Relaxed structures: amorphous Ge46Se38Te16

A learned potential made each cell by melting and quenching, and DFT then relaxed it at 0 K.

A cell of the glass, with its volume free (Ge46Se38Te16), relaxed in r2SCAN+rVV10:
100
Lattice="14.0836 0 0 0 14.0836 0 0 0 14.0836" pbc="T T T"
Te 9.619 0.824 0.122
Ge 13.734 5.098 0.227
Se 12.052 3.455 0.331
Ge 2.822 3.27 0.39
Se 13.314 7.417 0.683
Se 13.877 10.785 0.713
Ge 3.385 7.081 0.887
Ge 8.717 11.714 0.854
Se 8.218 9.255 1.189
Ge 10.83 7.788 1.513
Se 3.172 11.923 1.527
Se 8.934 4.82 1.688
Se 4.731 3.275 1.767
Se 1.343 4.541 1.818
Ge 5.915 9.531 1.756
Ge 2.495 0.197 1.855
Ge 11.973 10.074 2.037
Se 6.916 12.953 2.412
Se 0.161 0.165 2.471
Ge 11.245 4.325 2.538
Se 5.509 7.153 2.507
Se 10.681 12.047 2.469
Ge 4.664 1.112 2.888
Se 2.238 8.295 2.871
Ge 5.026 11.433 3.299
Se 10.65 1.946 3.389
Ge 14.019 7.281 3.354
Se 7.117 3.541 4.028
Se 13.409 9.767 4.091
Ge 8.134 7.426 4.167
Se 10.744 7.375 4.161
Ge 3.93 7.37 4.361
Ge 7.896 13.409 4.586
Ge 8.595 1.767 4.737
Ge 0.412 0.122 4.819
Se 7.786 9.89 4.833
Ge 9.681 11.533 5.104
Se 3.841 5.137 5.2
Se 1.025 2.398 5.255
Ge 3.943 0.608 5.426
Te 2.293 12.578 5.501
Ge 11.451 9.316 5.61
Ge 11.711 2.237 5.695
Se 12.297 13.77 5.702
Ge 6.139 4.705 5.904
Te 0.604 6.239 5.988
Se 5.913 13.285 6.132
Te 4.07 9.157 6.204
Se 7.443 6.598 6.471
Se 9.524 1.891 6.88
Ge 12.458 7.271 6.939
Ge 1.517 8.675 7.149
Ge 7.321 9.99 7.437
Ge 0.691 2.47 7.629
Te 11.107 5.108 7.644
Se 8.77 12.169 7.621
Ge 4.062 1.691 7.728
Te 6.332 3.002 7.915
Ge 12.344 13.85 8.314
Ge 4.543 12.211 8.352
Se 2.676 3.45 8.478
Se 12.518 11.333 8.494
Se 0.662 0.299 8.563
Te 9.594 8.597 8.563
Ge 13.276 4.149 8.725
Se 2.385 6.901 8.834
Ge 10.24 11.105 9.155
Te 2.044 10.809 9.601
Se 4.277 0.205 9.676
Se 12.921 7.987 9.701
Se 8.239 5.015 9.757
Ge 0.316 6.091 9.833
Se 6.085 11.091 9.869
Ge 6.9 0.844 10.049
Te 5.513 7.712 9.98
Te 9.876 1.782 10.355
Ge 3.12 8.534 10.513
Ge 5.939 4.687 10.655
Ge 8.774 7.141 10.749
Te 13.165 2.98 11.067
Ge 0.159 9.621 11.078
Ge 7.103 12.701 11.316
Ge 9.512 11.919 11.381
Ge 0.561 4.897 11.995
Te 13.207 13.512 11.983
Ge 10.666 13.981 11.995
Ge 7.041 8.435 12.105
Te 3.116 4.542 12.227
Te 10.82 6.409 12.218
Te 6.191 2.246 12.273
Se 1.633 8.195 12.393
Ge 8.749 2.667 12.573
Se 10.588 10.225 12.735
Ge 12.844 11.035 12.675
Te 6.575 5.945 13.195
Ge 3.779 11.548 13.152
Ge 9.034 4.98 13.433
Se 6.043 12.523 13.435
Se 2.173 1.116 13.737
Se 4.568 9.167 13.828

A cell of the glass, with its volume free (Ge46Se38Te16), relaxed in r2SCAN+rVV10:
100
Lattice="14.0579 0 0 0 14.0579 0 0 0 14.0579" pbc="T T T"
Ge 3.358 2.763 0.01
Ge 0.04 3.976 0.084
Ge 10.587 4.975 0.14
Se 11.896 2.772 0.258
Te 3.096 6.733 0.417
Ge 4.579 9.025 0.605
Ge 6.756 7.75 0.665
Se 0.041 9.607 0.916
Ge 8.248 13.583 0.904
Te 1.374 1.447 1.036
Se 10.359 10.811 1.356
Ge 4.264 4.551 1.486
Ge 6.75 4.295 1.579
Ge 12.74 7.745 1.757
Ge 4.926 12.789 1.857
Se 10.214 0.462 1.951
Se 6.624 11.168 2.287
Ge 10.3 7.937 2.608
Ge 0.52 4.621 2.746
Te 2.837 11.536 2.669
Se 5.306 0.872 2.793
Te 10.371 5.111 3.003
Se 7.109 7.53 3.045
Ge 10.985 12.51 2.98
Se 13.374 12.447 3.214
Se 0.395 6.979 3.258
Ge 4.842 9.531 3.257
Te 3.041 4.208 3.807
Ge 7.754 5.2 3.792
Ge 13.313 1.126 4.129
Ge 6.71 0.067 4.635
Se 1.752 0.84 4.702
Se 13.422 3.808 4.744
Se 8.155 2.03 4.845
Ge 3.241 6.839 4.937
Ge 7.707 11.608 4.945
Te 11.376 8.819 4.988
Se 1.414 9.737 5.149
Se 10.133 12.508 5.148
Ge 13.432 11.32 5.454
Ge 3.196 11.641 5.482
Te 5.214 9.9 5.908
Ge 11.109 6.153 6.054
Ge 8.976 9.446 6.16
Ge 0.898 13.18 6.272
Ge 0.761 2.49 6.453
Ge 5.458 3.753 6.507
Se 1.168 6.373 6.543
Se 5.214 0.168 6.563
Se 13.032 0.635 6.68
Te 8.494 6.815 6.722
Te 10.955 3.235 6.832
Se 4.79 6.221 6.933
Ge 8.642 2.16 7.162
Ge 1.245 8.758 7.341
Ge 6.88 12.638 7.346
Te 3.36 2.98 8.209
Ge 2.807 5.601 8.245
Se 2.214 12.974 8.284
Se 8.73 0.097 8.432
Se 12.089 6.657 8.355
Te 13.191 9.94 8.355
Te 7.299 3.835 8.577
Se 3.103 9.033 8.754
Te 9.78 10.173 8.788
Ge 11.859 4.422 9.098
Ge 9.263 7.333 9.314
Se 5.793 11.807 9.332
Se 0.079 3.752 9.368
Se 6.773 7.491 9.905
Ge 0.494 12.748 10.012
Ge 2.673 7.169 10.244
Ge 7.797 11.084 10.339
Ge 4.964 3.631 10.362
Se 12.009 1.156 10.457
Ge 8.124 1.27 10.65
Se 5.407 1.176 10.848
Ge 13.808 9.379 10.868
Ge 11.909 12.758 10.905
Se 10.561 4.519 11.107
Se 0.427 7.144 11.144
Se 1.623 0.437 11.389
Ge 14.019 2.432 11.526
Se 1.413 10.956 11.478
Ge 7.041 9.114 11.565
Te 2.641 4.009 11.907
Te 8.845 12.955 11.942
Ge 4.523 6.644 12
Se 11.659 9.609 11.975
Ge 10.485 2.237 12.106
Se 4.727 9.342 12.145
Ge 5.204 1.288 13.247
Se 8.468 8.88 13.434
Se 12.722 13.074 13.352
Se 4.771 13.021 13.539
Ge 1.304 13.147 13.478
Se 7.117 5.619 13.677
Se 12.676 6.308 13.868
Ge 12.326 10.773 13.975
Te 7.592 2.154 14.053

A cell of the glass, with its volume free (Ge46Se38Te16), relaxed in r2SCAN+rVV10:
100
Lattice="14.082 0 0 0 14.082 0 0 0 14.082" pbc="T T T"
Se 6.37 5.485 0.028
Te 8.867 3.256 0.141
Se 9.123 8.407 0.348
Se 12.368 11.167 0.377
Ge 6.876 7.724 0.742
Te 4.668 12.82 0.661
Se 0.679 13.863 0.684
Ge 5.727 1.143 0.923
Se 3.932 2.741 1.148
Ge 13.609 7.709 1.253
Se 8.098 11.432 1.631
Se 3.27 6.333 1.666
Ge 0.088 11.847 1.819
Te 0.498 3.094 2.044
Se 1.873 10.322 1.982
Ge 5.181 4.79 2.201
Ge 0.833 5.774 2.44
Ge 6.297 12.537 2.74
Te 7.047 0.923 3.129
Ge 4.351 9.01 3.069
Se 6.596 7.621 3.169
Ge 10.984 11.67 3.249
Se 2.607 13.8 3.406
Ge 2.727 2.238 3.452
Se 12.261 5.41 3.606
Te 10.568 8.922 3.609
Se 11.36 1.457 3.698
Se 13.382 12.153 4.097
Ge 7.808 9.761 4.223
Ge 13.073 3.112 4.475
Se 13.944 8.626 4.499
Ge 1.403 10.526 4.528
Ge 1.407 6.823 4.696
Te 5.243 11.21 4.696
Se 3.403 8.092 5.292
Te 9.438 12.365 5.408
Te 4.433 4.277 5.614
Se 8.3 5.495 5.593
Ge 10.383 0.687 5.708
Ge 2.748 13.824 5.776
Ge 12.434 6.009 5.912
Ge 5.562 6.644 5.963
Ge 11.186 8.16 6.01
Se 4.828 0.745 6.272
Se 0.89 1.251 6.29
Se 8.381 1.858 6.274
Se 0.61 5.796 6.707
Se 7.538 9.128 6.726
Se 11.784 3.913 6.919
Ge 9.086 7.349 6.878
Ge 9.373 3.888 7.019
Se 2.373 12.113 7.348
Ge 13.466 13.265 7.335
Se 11.548 0.742 7.782
Te 11.802 9.949 7.77
Ge 3.683 3.536 7.973
Ge 9.212 10.967 8.324
Ge 1.866 1.853 8.44
Ge 5.039 6.834 8.508
Se 4.25 9.195 8.542
Se 6.619 12.37 8.498
Ge 4.96 0.053 8.585
Se 9.634 6.723 9.11
Te 5.921 2.537 9.202
Se 0.105 3.2 9.279
Se 3.022 5.546 9.27
Ge 8.736 4.441 9.378
Ge 12.983 7.944 9.501
Se 0.691 9.658 9.484
Ge 2.611 13.678 9.481
Ge 5.722 10.651 9.9
Ge 9.143 0.327 10.041
Te 14.018 13.232 10.147
Se 10.517 12.342 10.305
Se 6.199 6.442 10.531
Te 7.94 9.351 10.45
Ge 2.7 8.919 10.634
Se 10.904 4.07 10.777
Ge 13.565 1.628 10.995
Ge 11.054 1.67 11.226
Te 3.708 11.423 11.38
Ge 4.161 5.401 11.613
Ge 4.882 2.884 11.663
Te 11.566 8.94 11.789
Se 3.161 1.135 11.866
Ge 8.784 4.972 12.02
Ge 13.983 6.236 11.958
Ge 9.493 10.923 12.109
Se 7.64 13.859 12.108
Se 1.634 4.553 12.551
Ge 6.874 1.845 12.943
Ge 10.259 6.913 12.892
Ge 1.107 2.186 12.974
Se 1.018 8.136 13.287
Ge 12.869 13.262 13.328
Ge 3.421 7.292 13.399
Ge 6.866 11.483 13.541
Se 5.348 9.212 13.731
Te 11.032 1.487 13.884
Te 12.288 5.603 14.048

A cell of the glass, with its volume free (Ge46Se38Te16), relaxed in r2SCAN+rVV10:
100
Lattice="14.0327 0 0 0 14.0327 0 0 0 14.0327" pbc="T T T"
Se 4.072 8.597 0.172
Se 5.156 13.622 0.217
Ge 3.005 2.703 0.364
Se 2.841 5.29 0.597
Te 12.69 6.035 0.664
Ge 13.147 3.293 0.779
Ge 5.29 5.522 0.821
Ge 10.741 11.081 0.842
Se 7.306 9.594 0.954
Ge 7.355 13.197 0.973
Se 8.551 5.875 1.163
Ge 0.264 9.487 1.478
Ge 10.701 0.542 1.561
Se 2.131 11.21 1.582
Se 8.394 1.24 1.697
Te 5.428 2.973 1.673
Se 10.935 8.893 1.665
Ge 0.782 13.183 1.836
Se 11.523 2.47 2.539
Ge 8.669 8.101 2.491
Ge 4.1 8.969 2.645
Se 11.211 12.542 2.721
Te 2.755 0.688 3.103
Ge 2.589 5.137 3.145
Te 5.745 6.727 3.149
Se 7.032 12.208 3.08
Te 0.365 3.722 3.222
Te 1.755 7.71 3.388
Ge 12.872 6.271 3.759
Ge 3.523 12.237 4.031
Ge 0.19 0.197 4.098
Ge 7.259 0.703 4.11
Ge 5.206 4.156 4.068
Se 10.516 5.723 4.314
Se 7.528 3.632 4.521
Te 12.731 9.377 4.599
Se 1.182 12.033 5.102
Se 9.52 0.594 5.244
Se 10.26 9.289 5.301
Ge 9.27 11.993 5.364
Ge 4.112 2.811 5.923
Ge 2.514 9.031 6.05
Te 6.858 9.976 6.121
Te 4.821 13.892 6.062
Se 2.117 4.237 6.262
Ge 7.426 5.251 6.426
Se 12.985 2.501 6.571
Ge 10.946 5.976 6.633
Se 13.404 6.066 6.579
Se 4.127 7.362 6.738
Ge 14.006 8.451 6.742
Ge 1.939 13.386 7.112
Ge 5.318 11.714 7.328
Ge 10.336 8.289 7.496
Se 9.927 12.102 7.738
Ge 9.365 0.472 7.791
Te 9.513 4.091 7.778
Ge 0.946 2.719 7.932
Te 5.616 3.779 7.967
Ge 11.941 0.968 8.095
Ge 3.385 5.478 8.155
Se 13.439 12.915 8.163
Ge 8.085 9.134 8.3
Te 3.003 11.011 8.309
Te 12.398 9.422 8.695
Se 6.943 7.249 9.107
Se 6.492 12.781 9.166
Ge 0.182 4.798 9.498
Se 1.151 7.139 9.711
Ge 8.983 6.1 9.982
Se 12.006 5.514 10.052
Ge 7.75 10.898 10.071
Te 2.556 0.534 10.182
Ge 14.028 13.753 10.316
Se 12.689 1.667 10.376
Ge 3.109 3.3 10.382
Ge 12.936 7.676 10.836
Ge 4.408 12.659 10.937
Se 4.273 6.579 11.042
Se 9.702 11.794 11.088
Se 7.316 4.769 11.347
Se 6.164 10.113 11.641
Te 1.792 10.419 11.605
Se 7.864 1.116 11.737
Se 1.133 4.223 11.81
Ge 2.059 6.557 11.97
Ge 5.575 0.639 12.064
Te 9.879 8.062 12.127
Se 4.607 2.939 12.379
Ge 0.105 12.281 12.389
Ge 6.078 6.386 12.634
Se 10.432 3.644 12.703
Ge 7.403 8.484 12.927
Se 10.924 0.128 13.282
Ge 8.063 3.126 13.262
Se 12.701 10.665 13.422
Ge 9.234 12.417 13.401
Ge 10.317 5.824 13.641
Ge 1.752 8.608 13.557
Se 0.87 0.118 13.671

A cell of the glass, with its volume free (Ge46Se38Te16), relaxed in r2SCAN+rVV10:
100
Lattice="14.1403 0 0 0 14.1403 0 0 0 14.1403" pbc="T T T"
Se 8.006 4.458 0.185
Se 8.698 8.525 0.182
Ge 4.2 13.671 0.392
Ge 2.738 2.767 0.735
Ge 0.278 3.508 0.689
Ge 6.751 9.872 0.743
Ge 1.333 10.735 0.782
Ge 6.099 3.129 0.898
Se 0.229 5.888 0.85
Ge 6.522 0.569 1.015
Ge 2.686 6.404 1.171
Ge 11.564 1.302 1.306
Se 5.333 8.119 1.41
Se 3.453 11.875 1.73
Te 12.703 12.882 1.827
Te 10.874 6.05 1.864
Ge 9.86 11.938 1.989
Ge 13.051 7.873 2.135
Ge 8.926 7.813 2.609
Se 13.084 2.868 2.733
Se 7.225 11.169 2.676
Se 5.421 4.272 2.856
Ge 3.916 9.255 3.143
Te 9.372 1.986 3.175
Ge 3.728 2.525 3.179
Te 10.856 9.718 3.27
Se 2.354 7.371 3.366
Se 5.478 13.672 3.825
Ge 9.591 13.611 3.973
Se 2.098 4.093 4.114
Se 1.327 0.135 4.219
Ge 13.426 12.937 4.306
Ge 11.204 5.161 4.392
Ge 0.57 2.383 4.54
Ge 7.741 9.459 4.522
Se 13.262 6.321 4.902
Te 14.106 10.488 5.016
Se 5.492 8.516 5.063
Ge 11.23 2.699 5.169
Ge 7.404 13.654 5.192
Ge 4.516 1.201 5.371
Ge 7.809 3.484 5.543
Se 9.585 6.712 5.6
Se 3.473 11.48 5.873
Te 11.433 13.621 5.881
Ge 11.572 10.191 6.016
Ge 11.802 7.584 6.365
Se 6.732 1.407 6.608
Se 13.656 2.84 6.639
Te 7.654 11.502 6.658
Te 6.248 5.531 6.896
Se 2.513 7.848 6.935
Ge 5.255 10.153 6.927
Ge 3.568 13.62 7.066
Te 9.76 2.983 7.342
Se 3.47 3.146 7.396
Ge 1.527 10.648 7.624
Te 1.122 13.509 8.041
Ge 1.29 3.812 8.117
Ge 8.759 6.083 8.082
Se 8.49 8.618 8.187
Se 11.805 6.193 8.371
Ge 1.494 6.363 8.484
Ge 4.24 8.384 8.742
Ge 4.837 4.482 8.83
Se 5.166 13.358 8.872
Te 13.149 9.897 9.243
Te 8.748 13.528 9.391
Ge 13.559 7.301 9.469
Se 12.507 0.971 9.764
Se 2.976 10.303 9.946
Se 6.462 3.237 10.003
Te 3.344 6.048 10.395
Ge 8.409 8.63 10.519
Te 1.433 2.793 10.614
Ge 1.274 0.03 10.729
Ge 3.879 14.107 10.727
Ge 10.422 0.78 10.774
Ge 12.813 3.233 10.804
Ge 0.879 10.107 11.143
Se 9.765 3.034 11.182
Se 6.212 9.317 11.244
Se 8.741 6.407 11.262
Se 10.072 10.062 11.411
Ge 5.28 1.934 11.609
Ge 8.816 12.056 11.58
Te 13.511 6.205 11.805
Se 4.461 12.319 12.451
Se 7.164 0.863 12.712
Ge 6.662 11.211 12.676
Se 0.825 11.925 12.661
Ge 0.321 8.379 12.788
Te 10.57 13.435 12.968
Ge 7.098 6.676 13.107
Se 4.489 3.681 13.164
Se 12.628 2.793 13.362
Ge 9.189 2.353 13.482
Se 2.172 0.678 13.846
Se 2.471 8.567 13.807
Se 12.683 9.203 14.101

A cell of the glass, with its volume free (Ge46Se38Te16), relaxed in r2SCAN+rVV10:
100
Lattice="14.0575 0 0 0 14.0575 0 0 0 14.0575" pbc="T T T"
Se 1.621 6.103 0.266
Te 5.507 5.202 0.533
Te 3.935 1.118 0.591
Se 6.929 11.759 0.907
Ge 0.866 4.005 1.036
Te 11.107 10.555 1.025
Se 7.856 1.616 1.153
Ge 9.455 12.715 1.326
Te 12.059 0.475 1.519
Ge 5.761 2.778 1.471
Ge 10.079 7.168 1.67
Ge 4.309 8.725 1.676
Ge 0.331 13.423 1.943
Se 3.237 11.1 1.986
Te 12.696 4.711 2.132
Se 9.07 4.892 2.255
Ge 2.21 7.28 2.376
Se 0.304 8.799 2.399
Te 7.796 8.596 2.493
Se 2.497 3.286 2.697
Ge 4.731 13.057 2.845
Ge 1.579 1.108 3.305
Ge 12.346 2.419 3.291
Ge 6.861 5.532 3.355
Ge 1.51 10.43 3.544
Se 6.228 3.004 3.838
Se 13.936 12.11 3.92
Ge 7.366 13.405 3.889
Se 9.686 12.155 4.099
Se 11.314 8.717 4.204
Ge 1.623 5.796 4.424
Ge 9.218 9.828 4.353
Te 10.107 2.219 4.519
Se 3.253 0.04 4.588
Se 6.025 11.286 4.585
Se 13.983 1.792 4.897
Se 4.023 5.906 5.103
Ge 4.14 3.481 5.4
Se 8.548 5.898 5.443
Se 2.829 9.797 5.439
Se 6.788 0.471 6.081
Ge 1.682 7.76 6.247
Ge 10.162 4.271 6.272
Se 12.303 5.523 6.265
Ge 11.654 7.786 6.342
Ge 8.313 9.425 6.639
Ge 11.353 0.257 6.671
Se 6.251 8.117 6.669
Ge 6.232 12.357 6.691
Se 13.643 9.152 6.817
Ge 1.982 12.459 6.992
Se 2.077 0.938 7.713
Te 5.757 3.979 7.669
Ge 8.569 2.939 7.766
Se 1.309 4.515 7.771
Ge 7.556 6.188 7.753
Se 8.031 11.377 7.93
Se 12.553 2.163 7.967
Se 10.003 8.333 7.974
Se 4.317 12.185 8.112
Se 9.43 0.694 8.357
Ge 3.161 7.583 8.351
Ge 3.507 5.133 8.573
Te 11.716 12.193 8.727
Ge 5.176 9.082 8.826
Ge 4.317 0.642 8.972
Ge 13.32 9.965 9.236
Ge 0.332 1.288 9.323
Se 1.351 11.474 9.464
Te 9.492 4.156 9.942
Ge 10.988 1.897 9.991
Ge 0.905 3.644 9.977
Ge 13.497 7.086 10.233
Ge 13.701 13.076 10.193
Se 1.905 7.865 10.438
Te 6.041 7.261 10.719
Te 3.316 3.877 10.913
Se 13.188 4.719 11.086
Se 9.95 9.848 11.239
Se 6.147 11.075 11.187
Se 3.424 13.968 11.156
Te 6.78 2.483 11.332
Ge 10.638 7.447 11.418
Ge 3.564 6.689 12.152
Te 9.346 13.349 12.303
Ge 5.292 0.59 12.464
Ge 11.895 10.424 12.521
Ge 12.789 12.833 12.511
Ge 6.051 9.158 12.681
Ge 12.503 1.55 12.846
Te 12.999 7.982 12.832
Ge 6.802 12.699 12.762
Ge 8.714 1.777 12.977
Se 10.63 3.178 13.281
Se 3.64 9.071 13.335
Se 0.735 2.36 13.434
Se 9.007 7.059 13.372
Te 1 12.267 13.763
Ge 8.216 4.725 13.95
Ge 8.347 9.699 13.983
